Relaxed structures: amorphous SiO2/HfO2 with an oxide layer of 75% Te and 25% Nb

Each slab has the added oxide between SiO2 below and HfO2 above. Learned potentials melted, quenched and relaxed it. DFT then relaxed only its middle, for up to 12 steps.

A slab (Hf24Nb2O113Si24Te6), relaxed in r2SCAN:
169
Lattice="10.5 0 0 0 10.5 0 0 0 30" pbc="T T F"
O 2.996 5.014 5.037
O 5.366 3.873 5.438
O 5.246 6.572 5.377
Si 4.455 5.193 5.74
O 0.257 4.085 6.001
O 7.318 8.254 5.972
Si 1.819 4.564 6.104
O 7.016 1.911 6.176
O 10.146 8.079 6.326
Si 5.887 7.631 6.462
O 3.101 0.407 6.558
O 2.465 3.141 6.625
Si 5.922 2.995 6.698
O 4.772 8.794 6.715
O 1.563 6.036 6.768
Si 8.675 8.676 6.81
O 8.685 10.321 6.859
O 2.119 8.527 7.144
Si 8.118 1.306 7.21
Si 0.922 7.451 7.207
Si 3.167 1.871 7.306
O 9.255 2.443 7.321
Si 3.418 9.474 7.291
O 4.248 5.209 7.398
O 4.739 2.2 7.454
Si 10.026 3.853 7.455
O 6.521 4.073 7.789
O 6.17 6.789 7.836
O 9.201 5.213 7.855
O 8.483 7.932 8.236
Si 5.619 5.339 8.308
O 7.323 1.287 8.625
O 0.644 3.569 8.608
O 0.328 7.123 8.7
O 2.486 1.594 8.761
Si 9.276 6.598 8.754
O 3.622 9.763 8.894
O 1.06 9.887 9.635
O 5.122 5.106 9.836
Si 1.732 0.802 9.925
Si 1.095 3.557 10.148
Si 7.651 1.514 10.216
O 2.558 4.226 10.205
O 8.764 6.385 10.259
Te 2.857 8.823 10.366
O 8.211 3.033 10.453
O 0.96 2.019 10.657
O 8.881 0.543 10.775
Si 3.882 4.881 10.892
O 2.868 0.228 11.031
O 4.77 8.716 10.961
O 0 4.298 11.099
O 6.43 1.232 11.261
O 3.479 6.338 11.462
Si 9.093 3.698 11.657
Si 8.234 6.477 11.784
O 6.724 7.034 11.784
O 4.285 3.92 12.136
Si 5.689 8.214 12.188
O 8.297 4.936 12.336
O 2.482 8.751 12.527
O 0.549 0.185 12.599
Si 6.043 0.536 12.7
Te 9.292 0.585 12.666
O 6.6 9.494 12.677
O 9.361 2.523 12.791
O 9.149 7.422 12.75
Hf 2.564 0.358 13.123
O 4.51 0.463 13.057
O 2.405 2.308 13.23
Te 2.971 7.045 13.304
Si 3.523 3.429 13.511
O 4.782 7.626 13.45
O 6.75 1.4 13.93
O 2.81 4.684 14.237
Si 9.624 7.307 14.317
O 0.191 6.113 14.419
O 4.654 2.863 14.491
O 10.343 8.686 14.823
O 2.331 10.051 14.985
Si 5.766 1.924 15.173
O 8.258 7.177 15.204
O 10.107 0.845 15.41
O 2.828 7.046 15.479
Hf 1.529 5.351 15.688
O 5.215 0.611 15.927
O 0.82 3.409 15.878
Nb 0.82 9.848 15.993
Te 9.663 2.586 16.064
O 5.804 7.585 16.245
O 6.44 2.935 16.283
Te 7.284 6.587 16.752
O 5.071 5.184 16.972
O 1.84 0.888 17.131
O 10.496 5.899 17.077
Hf 4.052 7.114 17.162
Si 5.337 3.633 17.372
O 3.549 9.024 17.437
Hf 4.009 0.465 17.481
O 4.105 2.597 17.487
O 2.453 5.58 17.572
O 0.848 8.921 17.569
O 9.848 2.061 17.829
O 7.741 7.837 18.087
Te 1.296 1.817 18.701
Nb 0.873 5.833 18.683
O 6.087 3.716 18.82
O 5.265 0.027 19.042
O 5.083 7.482 19.061
O 0.216 4.208 19.243
O 7.994 0.053 19.359
O 0.371 0.305 19.437
O 2.922 0.971 19.436
O 10.275 7.311 19.382
Hf 6.688 9.046 19.395
O 2.301 6.965 19.721
Hf 1.2 8.851 19.685
Hf 6.3 3.78 20.705
O 7.968 5.247 20.652
Hf 4.229 0.309 20.798
Hf 9.22 0.435 20.784
O 7.969 2.538 20.773
Hf 4.08 7.322 20.755
O 2.85 9.173 20.77
Hf 9.523 3.809 20.876
Hf 8.984 6.995 20.926
O 7.794 8.528 20.927
O 5.307 9.054 21.238
O 10.404 9.127 21.247
O 5.248 2.064 21.291
O 10.495 2.059 21.276
O 5.194 5.569 21.267
O 10.481 5.595 21.402
O 9.276 7.314 22.949
O 4.012 0.325 22.963
O 9.263 0.325 22.953
O 4.013 3.804 22.962
O 9.264 3.802 22.954
O 4.025 7.314 22.958
O 1.304 7.312 23.149
O 6.552 7.313 23.146
O 1.293 0.316 23.159
O 6.541 0.315 23.158
O 1.293 3.809 23.16
O 6.542 3.809 23.158
Hf 0.176 2.061 23.442
Hf 5.425 2.063 23.449
Hf 0.189 5.56 23.436
Hf 5.437 5.562 23.44
Hf 0.189 9.062 23.434
Hf 5.436 9.063 23.442
Hf 2.767 0.313 24.55
Hf 8.02 0.314 24.541
Hf 2.768 3.808 24.549
Hf 8.02 3.809 24.542
Hf 2.774 7.311 24.543
Hf 8.026 7.312 24.534
O 4.062 2.064 24.931
O 9.313 2.063 24.922
O 4.071 5.561 24.913
O 9.321 5.561 24.904
O 4.07 9.064 24.914
O 9.321 9.065 24.903
O 1.619 2.061 24.972
O 6.871 2.063 24.971
O 1.63 5.565 24.967
O 6.881 5.566 24.962
O 1.629 9.059 24.965
O 6.882 9.06 24.964

A slab (Hf24Nb2O113Si24Te6), relaxed in r2SCAN:
169
Lattice="10.5 0 0 0 10.5 0 0 0 30" pbc="T T F"
O 10.183 8.895 5.148
O 0.717 1.18 5.371
O 9.416 6.224 5.419
O 10.373 3.712 5.497
O 7.665 4.291 5.769
Si 0.645 10.102 5.843
O 4.187 0.811 5.866
O 5.076 3.48 5.911
Si 9.2 7.764 5.914
O 2.51 2.918 6.048
O 7.568 8.087 5.968
O 2.205 9.547 5.999
Si 9.216 4.729 6.073
Si 0.905 2.618 6.174
O 4.89 8.663 6.321
Si 3.995 2.358 6.44
Si 6.223 4.49 6.517
O 5.842 6.102 6.479
Si 3.746 9.859 6.54
Si 6.169 7.696 6.777
O 10.27 10.38 7.177
O 9.73 7.758 7.449
O 9.373 4.705 7.703
O 0.59 2.769 7.794
O 6.368 3.982 8.045
O 4.166 2.169 8.06
Si 9.988 9.17 8.19
O 3.679 10.112 8.16
O 6.127 0.39 8.342
O 6.428 7.874 8.4
Si 10.389 3.931 8.716
Si 4.596 0.791 8.823
O 0.977 9.071 8.811
O 8.571 9.499 8.867
O 8.415 1.506 9.082
Si 7.497 0.182 9.174
O 0.999 4.967 9.291
Si 6.083 4.343 9.603
O 0.426 0.945 9.915
O 4.564 4.897 9.931
O 7.049 5.626 9.86
Si 6.641 7.193 9.869
O 9.793 3.336 10.088
O 2.608 6.757 10.112
Si 9.553 1.756 10.215
Si 1.014 9.947 10.209
O 10.258 7.036 10.328
O 4.51 0.975 10.416
Si 1.107 6.141 10.391
O 6.381 3.108 10.628
O 5.197 7.346 10.608
Si 4.029 6.23 10.718
O 7.054 10.419 10.693
O 7.781 7.875 10.79
O 2.436 10.082 10.885
O 10.407 9.396 11.301
O 9.034 1.347 11.681
Te 3.19 1.255 11.764
Te 9.318 7.966 11.876
O 1.185 5.752 11.997
Si 7.813 0.329 12.066
Si 6.122 2.681 12.211
O 3.759 5.935 12.31
O 4.527 2.567 12.481
O 6.729 1.277 12.802
O 8.302 9.488 12.819
O 7.013 3.844 12.971
Si 2.338 6.341 12.996
O 2.227 7.975 13.096
O 3.682 10.46 13.06
Si 2.826 9.296 13.887
O 2.068 5.643 14.448
O 1.51 10.017 14.528
Te 7.697 4.075 14.751
O 3.899 8.749 14.929
O 8.757 2.629 15.205
O 6.088 3.454 15.424
Te 5.883 9.048 15.404
O 10.16 6.546 15.79
Te 1.526 6.493 16.104
O 5.503 7.326 16.114
Si 1.06 10.274 16.088
O 7.71 8.691 16.172
O 0.175 1.081 16.381
O 4.162 2.114 16.7
O 0.289 8.963 16.659
O 5.283 10.011 16.895
O 2.498 10.452 16.859
Hf 9.157 7.809 17.102
O 1.372 5.043 17.21
Hf 9.178 2.055 17.274
Hf 5.717 3.332 17.408
O 4.938 5.237 17.396
O 7.736 3.544 17.544
Si 5.915 6.571 17.47
O 7.821 0.706 17.635
O 7.522 6.292 17.566
Nb 4.006 0.682 17.77
O 5.459 1.839 18.834
O 9.831 6.439 18.846
O 9.91 3.806 18.873
O 5.513 7.124 18.943
O 9.136 8.909 18.854
O 2.585 1.43 19.021
O 9.647 1.248 19.184
O 2.835 4.017 19.186
Hf 8.197 4.95 19.17
O 2.654 6.577 19.248
O 6.149 4.306 19.327
O 2.934 9.494 19.312
O 6.233 9.694 19.337
Hf 1.087 5.127 19.354
Te 1.254 10.392 19.39
Nb 7.905 10.365 19.418
Hf 4.317 5.31 19.583
Hf 9.596 7.659 20.597
Hf 2.838 2.576 20.713
Hf 6.041 2.597 20.706
Hf 9.788 2.566 20.669
O 8.063 3.588 20.72
Hf 2.819 7.97 20.728
Hf 6.084 8.116 20.74
O 0.858 8.886 20.656
O 7.958 6.33 20.808
O 0.987 3.64 20.862
O 1.064 1.026 21.031
O 7.744 1.087 20.966
O 8.007 8.953 21.022
O 4.444 3.836 21.069
O 0.765 6.32 21.072
O 4.441 1.317 21.181
O 4.455 6.489 21.169
O 4.454 8.969 21.255
O 2.672 2.243 22.767
O 6.171 2.241 22.768
O 9.677 2.245 22.769
O 2.67 7.493 22.766
O 6.174 7.489 22.764
O 9.682 7.495 22.767
O 2.668 4.965 22.964
O 6.17 4.963 22.961
O 9.672 4.966 22.961
O 2.673 10.216 22.967
O 6.171 10.213 22.961
O 9.674 10.216 22.966
Hf 4.419 6.078 23.246
Hf 7.92 6.078 23.248
Hf 0.923 0.831 23.254
Hf 4.421 0.829 23.253
Hf 7.921 0.828 23.253
Hf 0.92 6.082 23.25
Hf 2.667 3.493 24.353
Hf 6.168 3.491 24.352
Hf 9.671 3.495 24.353
Hf 2.672 8.742 24.353
Hf 6.171 8.739 24.351
Hf 9.674 8.744 24.355
O 0.921 2.201 24.726
O 4.42 2.196 24.726
O 7.917 2.196 24.724
O 0.921 7.449 24.727
O 4.423 7.444 24.72
O 7.922 7.446 24.72
O 0.917 4.643 24.779
O 4.42 4.637 24.774
O 7.92 4.639 24.775
O 0.923 9.891 24.783
O 4.423 9.886 24.778
O 7.92 9.888 24.779

A slab (Hf24Nb2O113Si24Te6), relaxed in r2SCAN:
169
Lattice="10.5 0 0 0 10.5 0 0 0 30" pbc="T T F"
O 1.71 0.561 5.195
O 2.025 3.406 5.322
O 8.828 3.955 5.633
O 2.77 6.049 5.585
O 9.518 6.581 5.575
O 4.935 7.755 5.698
O 2.35 8.626 5.703
O 10.242 9.147 5.669
Si 1.447 2 5.916
O 10.325 1.927 6.039
Si 1.227 9.735 6.038
O 7.623 1.511 6.143
Si 3.375 7.465 6.153
O 7.717 8.217 6.249
Si 2.111 4.739 6.299
Si 8.882 2.516 6.41
Si 9.522 5.212 6.417
Si 9.323 7.994 6.357
Si 6.15 8.318 6.669
O 0.576 4.932 6.797
O 5.924 9.937 6.762
Si 6.875 0.625 7.31
O 2.175 1.933 7.373
O 3.033 4.495 7.594
O 1.116 10.161 7.628
O 8.635 5.38 7.785
O 3.365 7.484 7.778
O 9.944 7.774 7.863
O 8.842 2.826 8.008
O 5.944 7.46 8.049
O 8.086 10.448 8.155
O 5.98 1.523 8.302
Si 1.67 0.915 8.525
Si 8.258 4.146 8.76
Si 4.543 7.228 8.868
O 6.67 3.954 8.983
O 0.554 1.9 9.218
Si 3.249 4.452 9.172
Si 5.726 2.66 9.439
O 4.199 3.183 9.471
Si 10.301 8.142 9.451
O 4.112 5.811 9.574
O 2.549 0.305 9.756
O 9.531 4.173 9.844
Si 8.201 10.342 9.754
O 1.782 4.237 9.869
O 1.322 8.556 9.872
O 9.49 9.434 9.942
Si 0.411 3.303 10.04
O 4.571 8.422 9.952
O 8.177 1.291 10.408
O 6.997 9.442 10.39
O 9.983 6.995 10.593
Si 1.81 9.79 10.835
O 5.953 2.078 10.927
Si 5.706 8.836 11.042
O 0.653 0.173 11.588
O 0.369 2.846 11.591
Si 7.364 1.907 11.805
O 7.934 3.436 11.869
O 5.754 7.509 12.04
O 2.588 9.156 12.113
Si 10.181 6.778 12.191
O 4.99 9.791 12.17
O 9.238 5.556 12.622
O 1.22 6.241 12.621
O 8.509 0.969 12.707
Nb 10.348 1.422 12.788
Te 4.129 8.238 13.006
Si 8.64 4.161 13.115
O 9.873 8.056 13.139
O 6.401 1.939 13.347
O 1.565 1.76 13.788
O 9.738 3.181 13.8
Te 1.394 4.789 13.878
O 7.43 4.567 14.156
O 10.301 10.437 14.239
Te 2.918 0.823 14.622
O 4.863 9.055 14.639
Te 9.034 9.159 14.574
Te 6.166 3.228 14.668
O 2.925 5.413 14.83
O 0.212 5.517 15.126
O 2.034 9.668 15.12
O 5.101 1.385 15.934
O 7.368 2.628 16.002
O 8.678 0.054 16.204
O 2.53 1.687 16.238
O 9.789 8.238 16.202
Si 5.018 8.662 16.228
O 4.931 7.064 16.407
O 1.885 7.409 16.554
Si 2.176 8.999 16.594
Hf 3.437 5.837 16.753
O 6.322 9.373 16.78
Hf 6.875 0.811 16.857
Hf 10.497 6.4 16.872
O 3.712 9.297 17.02
O 4.409 4.15 17.065
O 8.813 5.361 17.235
Hf 4.095 2.262 17.423
O 1.63 4.92 17.543
O 1.214 9.691 17.722
Hf 9.556 10.026 17.937
Te 7.624 4.489 18.355
O 5.727 1.605 18.49
O 7.942 0.563 18.589
O 3.112 6.647 18.911
O 2.95 1.629 18.988
O 0.215 6.384 18.959
O 10.482 0.951 19.119
O 6.942 6.046 19.135
O 9.2 8.61 19.246
Nb 1.845 5.171 19.426
O 8.886 3.72 19.582
Hf 1.89 10.464 19.559
O 3.53 4.263 19.842
O 3.594 9.49 19.861
Hf 6.621 0.746 20.192
O 6.49 9.325 20.248
O 1.116 3.667 20.369
Hf 10.031 2.31 20.528
Hf 10.229 7.544 20.546
Hf 6.739 7.443 20.61
Hf 3.176 7.778 20.626
O 1.246 8.88 20.632
Hf 3.19 2.574 20.748
O 8.377 1.282 21.139
O 4.883 1.467 21.119
O 1.547 6.368 21.095
O 4.927 6.827 21.144
O 1.512 1.266 21.158
O 8.502 6.694 21.212
O 3.182 2.537 22.803
O 6.682 2.545 22.808
O 10.176 2.541 22.797
O 3.19 7.786 22.798
O 6.697 7.793 22.802
O 10.181 7.787 22.793
O 3.189 0.01 22.99
O 6.687 0.014 22.998
O 10.184 0.014 22.987
O 3.187 5.258 22.999
O 6.686 5.265 23.005
O 10.186 5.259 22.995
Hf 1.435 1.126 23.276
Hf 4.937 1.129 23.289
Hf 8.435 1.133 23.282
Hf 1.436 6.372 23.28
Hf 4.937 6.377 23.287
Hf 8.439 6.38 23.284
Hf 3.183 3.788 24.391
Hf 6.684 3.794 24.395
Hf 10.182 3.789 24.387
Hf 3.188 9.04 24.381
Hf 6.692 9.042 24.387
Hf 10.187 9.041 24.377
O 1.436 7.744 24.746
O 1.427 2.492 24.752
O 4.93 2.495 24.765
O 8.435 2.499 24.76
O 1.434 4.935 24.814
O 4.931 4.938 24.819
O 8.436 4.943 24.816
O 4.942 7.745 24.757
O 8.447 7.749 24.759
O 1.438 10.186 24.802
O 4.937 10.186 24.811
O 8.44 10.192 24.809

A slab (Hf24Nb2O113Si24Te6), relaxed in r2SCAN:
169
Lattice="10.5 0 0 0 10.5 0 0 0 30" pbc="T T F"
O 8.546 9.016 5.115
O 9.991 1.163 5.312
O 8.214 6.169 5.345
O 1.482 3.083 5.741
O 9.409 3.753 5.758
O 6.736 4.058 5.941
Si 7.879 7.685 5.879
Si 9.007 10.452 5.867
O 2.165 5.665 6.024
O 6.249 7.796 6.034
O 7.59 0.715 6.084
Si 10.462 2.546 6.101
Si 8.198 4.75 6.188
O 3.49 7.952 6.328
O 4.088 3.887 6.361
Si 2.477 4.132 6.509
O 5.176 10.099 6.55
Si 4.969 8.501 6.772
Si 2.273 7.023 6.922
Si 5.566 3.624 6.989
O 0.841 7.789 6.971
Si 6.334 0.602 7.102
O 9.816 9.944 7.192
O 5.664 2.043 7.302
O 8.616 7.689 7.316
O 10.492 2.224 7.684
Si 10.016 8.405 7.693
O 8.33 4.993 7.805
O 2.137 4.033 8.094
O 5.89 4.426 8.388
O 2.608 6.528 8.447
O 4.992 8.235 8.361
O 6.987 0.029 8.467
Si 7.31 4.896 9.069
O 8.363 2.077 9.199
Si 9.948 2.476 9.199
Si 2.33 5.166 9.249
O 10.249 8.111 9.241
O 7.347 6.497 9.543
Si 7.839 0.617 9.695
O 9.82 4.014 9.791
Si 4.676 8.221 9.971
O 9.14 10.247 10.017
O 1.095 5.787 10.11
O 3.201 4.337 10.346
O 3.133 8.583 10.307
O 0.237 1.736 10.416
O 6.912 4.488 10.65
O 5.029 6.752 10.633
Si 9.871 8.906 10.578
O 5.541 9.288 10.848
Si 0.077 4.897 10.927
Si 6.507 6.131 10.893
O 7.043 0.817 11.085
O 0.764 9.164 11.351
O 8.826 8.259 11.594
Si 2.308 8.845 11.695
Si 2.753 3.825 11.831
O 9.555 5.667 11.848
O 1.066 3.951 11.885
Si 6.122 10.295 11.982
O 3.127 2.319 12.188
Te 9.96 2.181 12.3
O 7.007 6.441 12.378
O 2.865 10.125 12.473
O 2.425 7.484 12.587
O 5.1 0.753 12.783
O 3.326 4.914 12.853
Si 8.47 6.077 12.992
Si 3.487 0.979 13.134
O 6.974 9.475 13.11
O 0.411 1.02 13.223
Te 6.896 3.326 13.498
Te 8.826 9.17 13.511
O 8.205 1.957 13.596
Si 3.016 6.351 13.586
O 8.259 4.681 13.827
O 8.996 7.271 13.948
O 4.404 6.764 14.261
O 3.13 1.24 14.644
O 1.855 6.015 14.693
O 6.135 3.488 15.142
O 8.552 9.428 15.386
O 6.874 7.248 15.653
Te 1.998 4.632 16.067
Nb 5.087 6.619 16.091
O 3.871 4.882 16.286
Te 8.158 8.094 16.777
Te 2.88 0.763 16.895
O 4.235 7.866 16.866
O 4.151 2.128 16.989
Nb 5.545 3.44 17.144
O 1.501 1.954 17.248
O 6.125 5.373 17.354
O 1.365 5.73 17.356
O 6.86 2.312 17.488
O 6.924 9.205 17.511
O 2.802 0.348 18.93
O 5.248 3.681 19.033
O 7.931 7.251 19.12
O 0.092 3.881 19.177
O 2.59 3.89 19.237
O 0.122 7.443 19.194
O 0.283 0.297 19.285
O 5.447 0.369 19.255
O 5.46 7.395 19.323
O 7.955 0.376 19.395
Hf 1.252 2.209 19.448
O 7.766 3.894 19.408
O 2.614 7.391 19.358
Hf 1.317 5.642 19.518
Hf 6.595 5.644 19.523
Hf 6.695 2.011 19.632
Hf 6.562 9.157 19.589
Hf 1.285 9.047 19.685
Hf 4.022 0.388 20.737
Hf 9.33 0.365 20.812
Hf 3.916 3.821 20.756
Hf 9.236 3.889 20.768
Hf 4.021 7.343 20.764
Hf 9.216 7.346 20.751
O 5.101 5.498 20.89
O 5.133 2.138 21.025
O 10.37 2.144 20.965
O 10.367 5.636 20.977
O 5.074 9.146 21.046
O 2.562 2.046 21.104
O 10.381 9.068 21.12
O 2.584 5.578 21.209
O 7.824 5.703 21.218
O 7.841 9.025 21.198
O 2.577 9.236 21.204
O 7.892 2.111 21.276
O 3.737 0.359 22.887
O 8.989 0.361 22.896
O 3.735 3.863 22.889
O 8.986 3.864 22.896
O 3.737 7.362 22.887
O 8.988 7.36 22.895
O 1.209 0.366 23.087
O 6.461 0.368 23.087
O 1.207 3.866 23.084
O 6.46 3.867 23.087
O 1.21 7.365 23.086
O 6.462 7.367 23.089
Hf 2.323 2.117 23.372
Hf 7.575 2.117 23.379
Hf 2.324 5.616 23.372
Hf 7.576 5.617 23.381
Hf 2.325 9.116 23.372
Hf 7.577 9.117 23.38
Hf 4.988 0.365 24.472
Hf 10.241 0.365 24.479
Hf 4.988 3.865 24.473
Hf 10.241 3.865 24.478
Hf 4.988 7.366 24.474
Hf 10.241 7.365 24.478
O 3.693 2.114 24.843
O 3.695 5.617 24.844
O 3.695 9.114 24.845
O 0.886 2.117 24.9
O 6.134 2.116 24.9
O 8.945 2.117 24.852
O 0.888 5.615 24.899
O 6.135 5.615 24.901
O 8.946 5.617 24.854
O 0.887 9.117 24.899
O 6.135 9.118 24.9
O 8.947 9.113 24.853

A slab (Hf24Nb2O113Si24Te6), relaxed in r2SCAN:
169
Lattice="10.5 0 0 0 10.5 0 0 0 30" pbc="T T F"
O 1.194 2.421 5.166
O 9.444 0.815 5.525
O 1.853 4.984 5.548
O 3.773 2.955 5.591
O 1.628 7.661 5.643
O 5.391 8.342 5.8
O 7.312 9.922 5.824
O 5.031 0.62 5.94
Si 2.246 3.444 5.883
O 3.962 6.274 5.87
O 1.341 10.381 5.944
Si 0.433 1.247 5.987
O 9.752 8.802 6.114
Si 2.404 6.354 6.238
O 6.418 5.698 6.37
Si 0.856 8.887 6.382
Si 5.823 9.786 6.413
Si 8.786 10.09 6.377
Si 4.861 2.137 6.498
O 6.269 3.005 6.51
Si 5.295 6.881 6.513
Si 6.443 4.4 7.363
O 0.125 1.775 7.491
O 2.088 3.343 7.482
O 2.34 6.485 7.867
O 4.353 1.982 8.049
O 1.108 8.76 7.979
O 5.719 9.681 8.042
O 8.699 10.322 7.992
O 5.27 7.155 8.115
O 5.158 4.375 8.358
O 7.704 4.504 8.394
Si 0.986 2.712 8.471
Si 1.553 7.498 8.881
Si 5.941 8.342 8.971
O 0.121 3.906 9.118
Si 4.677 3.069 9.168
O 8.563 2.001 9.268
O 7.45 7.835 9.383
Si 8.578 0.37 9.501
O 0.456 6.571 9.53
O 1.582 1.763 9.576
O 6.064 2.627 9.962
Te 7.725 3.471 10.044
Si 0.018 5.17 10.144
O 2.475 8.043 10.073
O 3.496 3.145 10.177
O 8.939 5.629 10.319
O 4.992 8.646 10.262
O 9.886 10.431 10.318
O 3.094 0.118 10.377
O 7.303 0.002 10.501
Si 8.247 7.1 10.616
Si 2.76 1.724 10.813
Si 3.492 9.124 10.758
O 9.332 8.072 11.278
O 0.607 4.812 11.595
O 7.155 6.645 11.688
Si 9.851 9.573 11.697
O 1.735 2.447 11.916
O 4.04 1.573 11.981
O 3.12 4.879 12.23
Si 7.137 10.354 12.169
O 0.799 9.515 12.328
Si 1.758 3.966 12.424
O 3.38 8.888 12.394
O 6.368 8.982 12.614
O 8.694 10.235 12.66
O 6.46 1.182 12.823
O 5.487 3.73 12.751
Si 6.443 7.381 12.944
Si 5.095 2.114 13.013
O 5.132 6.433 13.052
Si 4.461 4.961 13.152
Te 1.881 8.191 13.38
O 1.568 3.851 14.027
O 7.357 7.245 14.287
O 4.485 2.136 14.532
O 3.977 4.727 14.689
O 3.361 7.637 14.71
O 1.31 9.209 14.879
O 1.888 1.367 14.966
Nb 2.861 3.016 15.205
O 1.356 5.864 15.746
O 9.318 5.903 15.847
Te 7.444 5.971 15.759
Te 8.36 2.161 16.041
Te 0.967 0.233 16.146
Te 3.114 6.442 16.135
O 10.204 2.142 16.252
O 2.775 3.584 16.919
O 7.187 7.241 17.044
O 7.947 0.647 17.071
O 7.874 3.662 17.091
O 2.443 0.308 17.243
Nb 0.104 6.386 17.306
O 2.078 7.525 17.367
O 9.833 7.918 17.779
O 9.208 5.556 18.648
O 1.181 5.563 18.802
O 3.882 2.119 19.004
O 6.584 2.201 19.038
O 3.753 5.687 18.995
O 4.018 9.123 18.98
O 7.009 9.15 19.048
Hf 7.813 0.581 19.128
O 1.387 2.138 19.057
O 9.111 2.199 19.055
O 6.655 5.578 19.058
Hf 7.842 7.265 19.078
Hf 2.736 3.795 19.188
O 1.462 9.176 19.204
Hf 2.734 0.39 19.308
Hf 7.901 3.851 19.256
Hf 2.793 7.524 19.377
O 9.438 0.123 20.283
O 9.425 7.433 20.433
Hf 0.05 2.124 20.482
Hf 0.024 5.594 20.516
Hf 5.247 5.629 20.529
Hf 5.425 9.148 20.492
Hf 5.25 2.143 20.551
Hf 0.127 9.084 20.607
O 4.127 3.895 20.727
O 9.375 3.973 20.737
O 4.202 0.349 20.782
O 4.24 7.425 20.828
O 6.717 0.427 20.947
O 1.435 3.95 20.893
O 6.742 7.362 20.903
O 1.415 0.443 21.015
O 6.672 3.877 20.986
O 1.465 7.276 20.971
O 0.309 2.141 22.636
O 5.559 2.14 22.638
O 0.307 5.643 22.635
O 5.557 5.643 22.637
O 0.308 9.143 22.635
O 5.557 9.141 22.635
O 2.837 2.134 22.833
O 8.086 2.136 22.833
O 2.836 5.633 22.832
O 8.087 5.633 22.834
O 2.836 9.134 22.832
O 8.086 9.134 22.832
Hf 1.723 0.384 23.121
Hf 6.973 0.384 23.12
Hf 1.724 3.884 23.12
Hf 6.974 3.886 23.122
Hf 1.724 7.385 23.119
Hf 6.973 7.384 23.121
Hf 4.309 2.133 24.222
Hf 9.56 2.135 24.222
Hf 4.308 5.634 24.221
Hf 9.56 5.634 24.22
Hf 4.309 9.133 24.22
Hf 9.559 9.134 24.221
O 0.355 0.389 24.594
O 3.164 0.383 24.646
O 5.605 0.386 24.593
O 8.414 0.384 24.645
O 0.355 3.89 24.591
O 3.163 3.883 24.647
O 5.604 3.888 24.593
O 8.414 3.884 24.649
O 0.355 7.389 24.591
O 3.164 7.383 24.645
O 5.604 7.389 24.594
O 8.415 7.384 24.646
